Relaxed structures from a DFT study of Ti at the Σ3 (112)[1-10] symmetric tilt grain boundary in fcc Cu

They can include metastable forms and reference structures, such as a clean host or a free molecule. Learned potentials proposed many of the starting structures, and made any amorphous part.

A periodic cell (Cu231Ti), relaxed in r2SCAN with the first 20 atoms held:
232
Lattice="5.0567 6.1932 0 -5.0567 6.1932 0 0 0 42.5377" pbc="T T T"
Cu 0 0.061 0.922
Cu -1.264 4.151 0.874
Cu 1.264 4.15 0.874
Cu -2.528 6.254 0.922
Cu 0 6.254 0.922
Cu 2.528 6.254 0.922
Cu -1.264 10.344 0.874
Cu 1.264 10.344 0.874
Cu -2.529 3.63 40.982
Cu 0 3.63 40.982
Cu 2.529 3.63 40.982
Cu 0 9.823 40.982
Cu -3.793 5.758 41.424
Cu -1.264 5.758 41.424
Cu 1.264 5.758 41.424
Cu 3.793 5.758 41.424
Cu -1.264 1.926 42.401
Cu 1.264 1.926 42.401
Cu -1.264 8.119 42.401
Cu 1.264 8.119 42.401
Cu 0.001 2.336 2.022
Cu -2.527 8.529 2.022
Cu 0.002 8.529 2.022
Cu 2.53 8.529 2.022
Cu -3.791 6.601 2.962
Cu -1.262 6.601 2.962
Cu 1.266 6.601 2.962
Cu 3.795 6.601 2.962
Cu -2.525 4.517 3.216
Cu 0.003 4.517 3.217
Cu 2.532 4.517 3.218
Cu 0.003 10.71 3.217
Cu -1.261 2.572 4.203
Cu 1.267 2.572 4.202
Cu -1.261 8.765 4.203
Cu 1.267 8.765 4.203
Cu 0.002 0.538 5.032
Cu -2.527 6.731 5.032
Cu 0.002 6.731 5.032
Cu 2.53 6.731 5.03
Cu -3.791 4.668 5.534
Cu -1.263 4.668 5.534
Cu 1.265 4.668 5.536
Cu 3.794 4.668 5.536
Cu 0.001 2.644 6.388
Cu -2.527 8.837 6.387
Cu 0.001 8.837 6.388
Cu 2.53 8.837 6.388
Cu -3.793 6.773 7.153
Cu -1.264 6.773 7.153
Cu 1.265 6.773 7.152
Cu 3.792 6.773 7.152
Cu -2.53 4.716 7.783
Cu -0.002 4.716 7.784
Cu 2.527 4.716 7.785
Cu -0.001 10.909 7.784
Cu -1.266 2.669 8.572
Cu 1.262 2.669 8.572
Cu -1.266 8.863 8.572
Cu 1.263 8.863 8.572
Cu -0.004 0.606 9.31
Cu -2.531 6.8 9.312
Cu -0.002 6.8 9.309
Cu 2.526 6.8 9.312
Cu -3.796 4.744 9.997
Cu -1.269 4.744 9.996
Cu 1.26 4.744 9.996
Cu 3.789 4.744 9.997
Cu -0.004 2.69 10.757
Cu -2.532 8.884 10.758
Cu -0.004 8.883 10.757
Cu 2.524 8.884 10.757
Cu -3.8 6.825 11.485
Cu -1.267 6.825 11.485
Cu 1.259 6.825 11.488
Cu 3.788 6.825 11.489
Cu -2.534 4.767 12.192
Cu -0.006 4.765 12.189
Cu 2.522 4.767 12.19
Cu -0.006 10.959 12.189
Cu -1.27 2.711 12.95
Cu 1.258 8.905 12.95
Cu 1.258 2.711 12.95
Cu -1.271 8.905 12.95
Cu -0.008 0.653 13.67
Cu -2.535 6.847 13.658
Cu -0.006 6.846 13.669
Cu 2.521 6.848 13.669
Cu -3.803 4.787 14.375
Cu -1.27 4.787 14.375
Cu 1.257 4.788 14.374
Cu 3.784 4.788 14.374
Cu -0.009 2.73 15.153
Cu -2.537 8.927 15.155
Cu -0.008 8.923 15.153
Cu 2.52 8.925 15.153
Cu -3.796 6.873 15.838
Cu -1.28 6.873 15.838
Cu 1.257 6.873 15.849
Cu 3.781 6.873 15.85
Cu -2.538 4.806 16.545
Cu -0.009 4.806 16.546
Cu -0.011 10.999 16.546
Cu 2.518 4.81 16.551
Cu -1.278 2.754 17.381
Cu 1.252 2.759 17.378
Cu 1.255 8.948 17.38
Cu -1.275 8.952 17.378
Cu 0.001 0.705 17.992
Cu -2.54 6.905 18.011
Cu -0.024 6.899 17.991
Cu 2.517 6.903 18.021
Cu -3.799 4.83 18.704
Cu -1.28 4.83 18.704
Cu 1.249 4.831 18.709
Cu 3.784 4.83 18.709
Cu -0.018 2.807 19.658
Cu -2.541 9.012 19.673
Cu -0.009 9.002 19.658
Cu 2.515 9 19.703
Cu -3.793 6.88 20.145
Cu -1.289 6.881 20.145
Cu 1.22 6.863 20.127
Cu 3.811 6.863 20.127
Cu 1.231 4.522 21.098
Cu -1.287 4.576 21.093
Cu -1.262 10.716 21.098
Cu 1.256 10.768 21.094
Cu -1.235 2.356 22.015
Cu 1.203 8.548 22.016
Cu 1.267 2.305 22.057
Cu -1.299 8.499 22.057
Cu 0.011 0.207 22.249
Cu -0.041 6.402 22.249
Cu -2.543 6.388 22.26
Ti 2.515 6.411 22.27
Cu -2.545 4.085 23.265
Cu 0.002 4.117 23.274
Cu 2.511 4.059 23.303
Cu -0.035 10.31 23.274
Cu -3.81 5.968 24.313
Cu -1.279 5.968 24.313
Cu -0.024 1.883 24.356
Cu 1.235 5.971 24.369
Cu 3.789 5.97 24.371
Cu -2.545 8.046 24.427
Cu -0.009 8.077 24.356
Cu 2.512 8.087 24.398
Cu 1.243 3.744 25.478
Cu -1.276 3.762 25.466
Cu -1.276 9.937 25.478
Cu 1.243 9.954 25.465
Cu -2.544 5.743 26.363
Cu -0.034 5.74 26.395
Cu 2.513 5.735 26.389
Cu 0.003 11.933 26.396
Cu -1.279 1.628 26.746
Cu 1.249 7.821 26.746
Cu 1.249 1.627 26.756
Cu -1.279 7.82 26.757
Cu -2.543 3.627 27.661
Cu -0.016 3.625 27.666
Cu 2.514 3.628 27.674
Cu -0.014 9.818 27.667
Cu -3.795 5.7 28.476
Cu -1.288 5.7 28.475
Cu 1.247 5.698 28.469
Cu 3.783 5.698 28.469
Cu -0.011 1.572 29.046
Cu -2.54 7.768 29.049
Cu -0.013 7.765 29.046
Cu 2.516 7.761 29.041
Cu -1.277 3.62 29.856
Cu 1.251 3.621 29.862
Cu -1.275 9.814 29.862
Cu 1.253 9.814 29.856
Cu -2.539 5.697 30.622
Cu -0.012 5.697 30.61
Cu 2.517 5.694 30.61
Cu -0.01 11.89 30.61
Cu -1.274 1.567 31.275
Cu 1.255 1.568 31.28
Cu -1.273 7.761 31.28
Cu 1.255 7.761 31.275
Cu -2.537 3.629 32.046
Cu -0.01 3.629 32.049
Cu 2.519 3.628 32.05
Cu -0.008 9.822 32.05
Cu -3.803 5.698 32.786
Cu -1.27 5.698 32.785
Cu 1.256 5.699 32.781
Cu 3.784 5.699 32.781
Cu -0.007 1.573 33.481
Cu -2.535 7.765 33.483
Cu -0.006 7.766 33.481
Cu 2.522 7.767 33.48
Cu -1.272 3.638 34.243
Cu 1.258 3.638 34.243
Cu -1.271 9.831 34.243
Cu 1.259 9.831 34.243
Cu -2.534 5.704 34.963
Cu -0.004 5.705 34.964
Cu 2.523 5.706 34.962
Cu -0.007 11.898 34.964
Cu -1.268 1.581 35.672
Cu 1.26 1.581 35.672
Cu -1.268 7.774 35.673
Cu 1.26 7.774 35.672
Cu -2.532 3.647 36.45
Cu -0.004 3.647 36.449
Cu 2.524 3.647 36.449
Cu -0.003 9.84 36.449
Cu -3.795 5.709 37.141
Cu -1.267 5.709 37.141
Cu 1.262 5.709 37.142
Cu 3.789 5.709 37.142
Cu -0.002 1.59 37.85
Cu 2.527 7.783 37.849
Cu -2.53 7.784 37.85
Cu -0.002 7.784 37.85
Cu -1.266 3.655 38.676
Cu 1.263 3.655 38.676
Cu -1.265 9.848 38.675
Cu 1.263 9.848 38.676
Cu -2.529 5.709 39.306
Cu -0.001 5.71 39.306
Cu 2.528 5.709 39.307
Cu 0 11.903 39.306
Cu -1.264 1.6 40.012
Cu 1.265 1.6 40.013
Cu -1.264 7.794 40.013
Cu 1.265 7.794 40.012

A slab (Cu231Ti), relaxed in r2SCAN with the first 20 atoms held:
232
Lattice="5.0567 6.1932 0 -5.0567 6.1932 0 0 0 54.39" pbc="T T F"
Cu -2.526 3.67 26.237
Cu 0.003 3.67 26.237
Cu 2.531 3.67 26.237
Cu 0.003 9.863 26.237
Cu -3.79 5.796 26.675
Cu -1.262 5.796 26.675
Cu 1.267 5.796 26.675
Cu 3.795 5.796 26.675
Cu -1.262 1.969 27.656
Cu 1.267 1.969 27.656
Cu -1.262 8.162 27.656
Cu 1.267 8.162 27.656
Cu 0.003 0.103 28.703
Cu -1.262 4.193 28.675
Cu 1.267 4.193 28.675
Cu -2.526 6.297 28.703
Cu 0.003 6.297 28.703
Cu 2.531 6.297 28.703
Cu -1.262 10.386 28.675
Cu 1.267 10.386 28.675
Cu -1.277 3.773 6.472
Cu 1.252 3.773 6.472
Cu -1.277 9.966 6.472
Cu 1.251 9.966 6.472
Cu -2.541 5.8 7.1
Cu -0.013 5.8 7.1
Cu 2.515 5.8 7.1
Cu -0.013 11.993 7.1
Cu -1.278 1.65 7.755
Cu 1.251 1.65 7.755
Cu -1.278 7.843 7.755
Cu 1.251 7.843 7.755
Cu -2.542 3.702 8.555
Cu -0.013 3.702 8.555
Cu 2.515 3.702 8.555
Cu -0.013 9.895 8.555
Cu -3.806 5.802 9.267
Cu -1.277 5.802 9.267
Cu 1.251 5.802 9.267
Cu 3.779 5.802 9.267
Cu -0.012 1.665 9.986
Cu -2.541 7.859 9.986
Cu -0.012 7.859 9.986
Cu 2.516 7.859 9.986
Cu -1.275 3.734 10.725
Cu 1.253 3.735 10.725
Cu -1.275 9.928 10.725
Cu 1.253 9.928 10.725
Cu -2.538 5.799 11.454
Cu -0.01 5.799 11.454
Cu 2.518 5.799 11.454
Cu -0.01 11.992 11.454
Cu -1.274 1.668 12.179
Cu 1.255 1.668 12.179
Cu -1.274 7.862 12.179
Cu 1.255 7.862 12.179
Cu -2.538 3.732 12.913
Cu -0.01 3.732 12.913
Cu 2.519 3.732 12.913
Cu -0.01 9.925 12.913
Cu -3.801 5.796 13.645
Cu -1.273 5.796 13.645
Cu 1.255 5.796 13.645
Cu 3.784 5.796 13.645
Cu -0.008 1.666 14.372
Cu -2.536 7.859 14.372
Cu -0.007 7.859 14.372
Cu 2.521 7.859 14.372
Cu -1.271 3.729 15.103
Cu 1.258 3.729 15.103
Cu -1.271 9.922 15.103
Cu 1.258 9.922 15.103
Cu -2.534 5.792 15.834
Cu -0.006 5.792 15.834
Cu 2.523 5.792 15.834
Cu -0.006 11.985 15.834
Cu -1.269 1.663 16.56
Cu 1.259 1.662 16.56
Cu -1.27 7.856 16.56
Cu 1.259 7.856 16.56
Cu -2.533 3.725 17.297
Cu -0.005 3.725 17.297
Cu 2.523 3.725 17.296
Cu -0.005 9.919 17.297
Cu -3.796 5.787 18.023
Cu -1.268 5.787 18.023
Cu 1.26 5.787 18.023
Cu 3.789 5.787 18.023
Cu -0.002 1.659 18.746
Cu -2.531 7.852 18.746
Cu -0.003 7.852 18.746
Cu 2.526 7.852 18.746
Cu -1.266 3.722 19.495
Cu 1.262 3.722 19.495
Cu -1.266 9.915 19.495
Cu 1.262 9.915 19.495
Cu -2.53 5.783 20.211
Cu -0.002 5.783 20.211
Cu 2.527 5.783 20.211
Cu -0.002 11.976 20.211
Cu -1.265 1.655 20.929
Cu 1.263 1.655 20.929
Cu -1.265 7.849 20.929
Cu 1.263 7.848 20.929
Cu -2.529 3.717 21.702
Cu 0 3.717 21.702
Cu 2.528 3.717 21.702
Cu 0 9.91 21.702
Cu -3.792 5.774 22.392
Cu -1.263 5.774 22.392
Cu 1.265 5.774 22.392
Cu 3.793 5.774 22.392
Cu 0.002 1.652 23.104
Cu -2.527 7.845 23.105
Cu 0.002 7.845 23.105
Cu 2.53 7.845 23.104
Cu -1.262 3.711 23.931
Cu 1.266 3.711 23.931
Cu -1.262 9.904 23.931
Cu 1.266 9.904 23.931
Cu -2.526 5.763 24.556
Cu 0.003 5.763 24.555
Cu 2.531 5.763 24.555
Cu 0.002 11.956 24.556
Cu -1.26 1.648 25.266
Cu 1.268 1.648 25.266
Cu -1.261 7.841 25.266
Cu 1.268 7.841 25.266
Cu 0.004 2.363 29.82
Cu -2.525 8.556 29.82
Cu 0.004 8.556 29.819
Cu 2.532 8.556 29.819
Cu -3.788 6.604 30.742
Cu -1.261 6.604 30.741
Cu 1.268 6.604 30.742
Cu 3.796 6.604 30.742
Cu -2.524 4.52 31.046
Cu 0.006 4.52 31.044
Cu 2.533 4.52 31.045
Cu 0.004 10.713 31.044
Cu -1.26 2.549 32.006
Cu 1.268 2.549 32.007
Cu -1.259 8.743 32.007
Cu 1.269 8.742 32.006
Cu 0.004 0.493 32.818
Cu -2.525 6.686 32.821
Cu 0.003 6.686 32.819
Cu 2.532 6.686 32.82
Cu -1.261 4.622 33.36
Cu 1.267 4.623 33.362
Cu -1.262 10.816 33.362
Cu 1.265 10.816 33.36
Cu 0.001 2.585 34.195
Cu -2.526 8.778 34.195
Cu 0.003 8.778 34.195
Cu 2.531 8.777 34.195
Cu -3.792 6.707 34.952
Cu -1.263 6.707 34.952
Cu 1.263 6.706 34.95
Cu 3.796 6.706 34.95
Cu -2.529 4.645 35.6
Cu -0.001 4.645 35.605
Cu 2.528 4.646 35.607
Cu 0 10.838 35.605
Cu -1.265 2.59 36.382
Cu 1.263 2.591 36.38
Cu -1.264 8.784 36.381
Cu 1.264 8.783 36.383
Cu -0.002 0.522 37.12
Cu -2.53 6.714 37.118
Cu -0.003 6.716 37.12
Cu 2.526 6.714 37.111
Cu -3.796 4.655 37.817
Cu -1.268 4.655 37.816
Cu 1.26 4.655 37.82
Cu 3.789 4.655 37.82
Cu -0.002 2.594 38.569
Cu -2.532 8.785 38.565
Cu -0.004 8.788 38.569
Cu 2.525 8.788 38.569
Cu -3.797 6.723 39.302
Cu -1.268 6.723 39.301
Cu 1.266 6.723 39.293
Cu 3.783 6.723 39.293
Cu -2.533 4.661 40.017
Cu -0.005 4.66 40.018
Cu 2.523 4.655 40.02
Cu -0.006 10.854 40.019
Cu -1.27 2.6 40.753
Cu 1.261 2.6 40.76
Cu -1.272 8.793 40.76
Cu 1.259 8.793 40.753
Cu -0.017 0.536 41.473
Cu -2.535 6.726 41.485
Cu 0.003 6.729 41.473
Cu 2.521 6.718 41.482
Cu -3.799 4.664 42.212
Cu -1.274 4.663 42.211
Cu 1.251 4.665 42.222
Cu 3.788 4.665 42.222
Cu -0.015 2.605 42.946
Cu -0.001 8.798 42.946
Cu 2.52 8.779 42.936
Cu -2.537 8.799 42.955
Cu -3.81 6.734 43.661
Cu -1.264 6.735 43.66
Cu 1.259 6.725 43.677
Cu 3.781 6.725 43.678
Cu -2.538 4.636 44.408
Cu -0.032 4.672 44.418
Cu 2.519 4.658 44.414
Cu 0.012 10.865 44.418
Cu -1.277 2.587 45.144
Cu 1.237 2.623 45.133
Cu -1.255 8.817 45.133
Cu 1.258 8.78 45.143
Cu 2.521 6.675 45.849
Cu -0.032 0.471 45.873
Ti -2.536 6.718 45.941
Cu 0.016 6.664 45.872
Cu -1.259 4.589 46.696
Cu 1.263 4.609 46.657
Cu -1.282 10.803 46.656
Cu 1.241 10.781 46.696
Cu 0.017 2.522 47.312
Cu -0.034 8.716 47.311
Cu 2.52 8.755 47.323
Cu -2.537 8.791 47.428
Cu 1.278 6.716 47.946
Cu 3.763 6.714 47.946
Cu -3.799 6.699 48.068
Cu -1.272 6.7 48.067

A slab (Cu231Ti), relaxed in r2SCAN with the first 20 atoms held:
232
Lattice="5.0567 6.1932 0 -5.0567 6.1932 0 0 0 54.39" pbc="T T F"
Cu -2.526 3.67 26.237
Cu 0.003 3.67 26.237
Cu 2.531 3.67 26.237
Cu 0.003 9.863 26.237
Cu -3.79 5.796 26.675
Cu -1.262 5.796 26.675
Cu 1.267 5.796 26.675
Cu 3.795 5.796 26.675
Cu -1.262 1.969 27.656
Cu 1.267 1.969 27.656
Cu -1.262 8.162 27.656
Cu 1.267 8.162 27.656
Cu 0.003 0.103 28.703
Cu -1.262 4.193 28.675
Cu 1.267 4.193 28.675
Cu -2.526 6.297 28.703
Cu 0.003 6.297 28.703
Cu 2.531 6.297 28.703
Cu -1.262 10.386 28.675
Cu 1.267 10.386 28.675
Cu -1.277 3.773 6.472
Cu 1.251 3.773 6.472
Cu -1.277 9.966 6.472
Cu 1.251 9.966 6.472
Cu -2.542 5.8 7.1
Cu -0.013 5.8 7.1
Cu 2.515 5.8 7.1
Cu -0.013 11.993 7.1
Cu -1.278 1.65 7.755
Cu 1.25 1.65 7.755
Cu -1.278 7.843 7.755
Cu 1.25 7.843 7.755
Cu -2.542 3.702 8.555
Cu -0.014 3.702 8.555
Cu 2.515 3.702 8.555
Cu -0.014 9.895 8.555
Cu -3.806 5.802 9.267
Cu -1.278 5.802 9.267
Cu 1.251 5.802 9.267
Cu 3.779 5.802 9.267
Cu -0.013 1.665 9.986
Cu -2.541 7.859 9.986
Cu -0.012 7.859 9.986
Cu 2.516 7.859 9.986
Cu -1.276 3.735 10.725
Cu 1.253 3.735 10.725
Cu -1.276 9.928 10.725
Cu 1.253 9.928 10.725
Cu -2.539 5.799 11.454
Cu -0.01 5.799 11.454
Cu 2.518 5.799 11.454
Cu -0.01 11.992 11.454
Cu -1.274 1.668 12.179
Cu 1.254 1.668 12.179
Cu -1.274 7.862 12.179
Cu 1.254 7.862 12.179
Cu -2.538 3.732 12.913
Cu -0.01 3.732 12.913
Cu 2.519 3.732 12.913
Cu -0.01 9.925 12.913
Cu -3.802 5.797 13.645
Cu -1.273 5.797 13.645
Cu 1.255 5.797 13.645
Cu 3.784 5.797 13.645
Cu -0.008 1.666 14.372
Cu -2.536 7.859 14.372
Cu -0.008 7.859 14.372
Cu 2.521 7.859 14.372
Cu -1.271 3.729 15.103
Cu 1.258 3.729 15.103
Cu -1.271 9.922 15.103
Cu 1.258 9.922 15.103
Cu -2.534 5.792 15.834
Cu -0.006 5.792 15.834
Cu 2.523 5.792 15.834
Cu -0.006 11.985 15.834
Cu -1.27 1.663 16.56
Cu 1.259 1.663 16.56
Cu -1.27 7.856 16.561
Cu 1.259 7.856 16.56
Cu -2.534 3.725 17.297
Cu -0.005 3.725 17.296
Cu 2.523 3.725 17.297
Cu -0.005 9.919 17.297
Cu -3.796 5.787 18.023
Cu -1.268 5.787 18.023
Cu 1.26 5.787 18.023
Cu 3.789 5.787 18.023
Cu -0.003 1.659 18.746
Cu -2.531 7.852 18.746
Cu -0.003 7.852 18.746
Cu 2.526 7.852 18.746
Cu -1.266 3.722 19.495
Cu 1.262 3.722 19.495
Cu -1.266 9.915 19.495
Cu 1.262 9.915 19.495
Cu -2.53 5.783 20.211
Cu -0.002 5.783 20.211
Cu 2.527 5.783 20.211
Cu -0.002 11.976 20.211
Cu -1.265 1.656 20.929
Cu 1.263 1.656 20.929
Cu -1.265 7.849 20.929
Cu 1.263 7.849 20.929
Cu -2.529 3.717 21.702
Cu 0 3.717 21.702
Cu 2.528 3.717 21.702
Cu 0 9.91 21.702
Cu -3.792 5.774 22.392
Cu -1.264 5.774 22.391
Cu 1.265 5.774 22.392
Cu 3.793 5.774 22.392
Cu 0.001 1.652 23.105
Cu -2.527 7.845 23.104
Cu 0.002 7.845 23.104
Cu 2.53 7.845 23.105
Cu -1.262 3.711 23.931
Cu 1.266 3.711 23.931
Cu -1.262 9.904 23.931
Cu 1.266 9.904 23.931
Cu -2.526 5.763 24.555
Cu 0.002 5.763 24.555
Cu 2.531 5.763 24.555
Cu 0.003 11.956 24.556
Cu -1.26 1.648 25.266
Cu 1.268 1.648 25.266
Cu -1.261 7.841 25.266
Cu 1.268 7.841 25.266
Cu 0.004 2.363 29.82
Cu -2.524 8.556 29.819
Cu 0.004 8.556 29.819
Cu 2.533 8.556 29.82
Cu -3.789 6.604 30.742
Cu -1.26 6.604 30.742
Cu 1.269 6.604 30.742
Cu 3.797 6.604 30.742
Cu -2.523 4.52 31.043
Cu 0.005 4.52 31.042
Cu 2.533 4.52 31.043
Cu 0.005 10.713 31.044
Cu -1.259 2.55 32.008
Cu 1.269 2.55 32.005
Cu -1.259 8.743 32.007
Cu 1.268 8.743 32.005
Cu 0.003 0.494 32.82
Cu -2.525 6.687 32.819
Cu 0.004 6.687 32.819
Cu 2.533 6.687 32.82
Cu -1.261 4.623 33.361
Cu 1.267 4.623 33.359
Cu -1.261 10.817 33.361
Cu 1.268 10.816 33.359
Cu 0.005 2.585 34.194
Cu -2.526 8.778 34.195
Cu 0.003 8.779 34.195
Cu 2.529 8.779 34.193
Cu -1.262 6.706 34.949
Cu -3.791 6.706 34.952
Cu 1.266 6.706 34.952
Cu 3.794 6.707 34.953
Cu -2.528 4.646 35.605
Cu 0 4.646 35.605
Cu 2.528 4.646 35.604
Cu 0.001 10.839 35.605
Cu -1.264 2.59 36.374
Cu 1.265 2.591 36.382
Cu -1.264 8.783 36.38
Cu 1.263 8.784 36.382
Cu -0.001 0.522 37.12
Cu -2.529 6.716 37.118
Cu -0.002 6.716 37.118
Cu 2.526 6.716 37.12
Cu -3.795 4.656 37.819
Cu -1.266 4.656 37.817
Cu 1.263 4.655 37.819
Cu 3.79 4.653 37.816
Cu -0.006 2.595 38.559
Cu -2.53 8.788 38.568
Cu -0.003 8.788 38.568
Cu 2.53 8.788 38.559
Cu -3.796 6.722 39.303
Cu -1.267 6.723 39.301
Cu 1.262 6.722 39.302
Cu 3.789 6.717 39.302
Cu -2.532 4.661 40.016
Cu -0.004 4.661 40.017
Cu 2.526 4.66 40.023
Cu -0.006 10.853 40.024
Cu -1.269 2.588 40.745
Cu 1.253 2.6 40.741
Cu 1.265 8.793 40.741
Cu -1.269 8.792 40.756
Cu -0.004 0.534 41.494
Cu -2.534 6.727 41.487
Cu -0.007 6.727 41.487
Cu 2.519 6.727 41.494
Cu -1.271 4.649 42.201
Cu -3.795 4.667 42.214
Cu 1.253 4.667 42.215
Cu 3.786 4.671 42.224
Cu -0.01 2.598 42.938
Cu -2.538 8.801 42.937
Cu -0.003 8.802 42.936
Cu 2.526 8.79 42.938
Cu -3.787 6.743 43.682
Cu -1.271 6.7 43.674
Cu 1.245 6.743 43.681
Cu 3.785 6.729 43.687
Cu -2.531 4.637 44.407
Cu -0.012 4.638 44.408
Cu 2.507 4.675 44.414
Cu 0.006 10.869 44.414
Cu -1.271 2.583 45.135
Cu 1.227 2.577 45.148
Cu 1.288 8.771 45.147
Ti -1.271 8.787 45.243
Cu -0.021 0.483 45.875
Cu -2.569 6.631 45.87
Cu 0.028 6.632 45.87
Cu 2.536 6.675 45.875
Cu -1.271 4.609 46.658
Cu 1.278 4.585 46.651
Cu 1.237 10.778 46.65
Cu 3.786 4.663 46.759
Cu -0.013 2.575 47.319
Cu 2.529 8.768 47.32
Cu -2.549 8.782 47.438
Cu 0.008 8.783 47.437
Cu -1.27 6.734 47.917
Cu -3.822 6.711 47.951
Cu 1.281 6.712 47.951
Cu 3.786 6.792 48.004
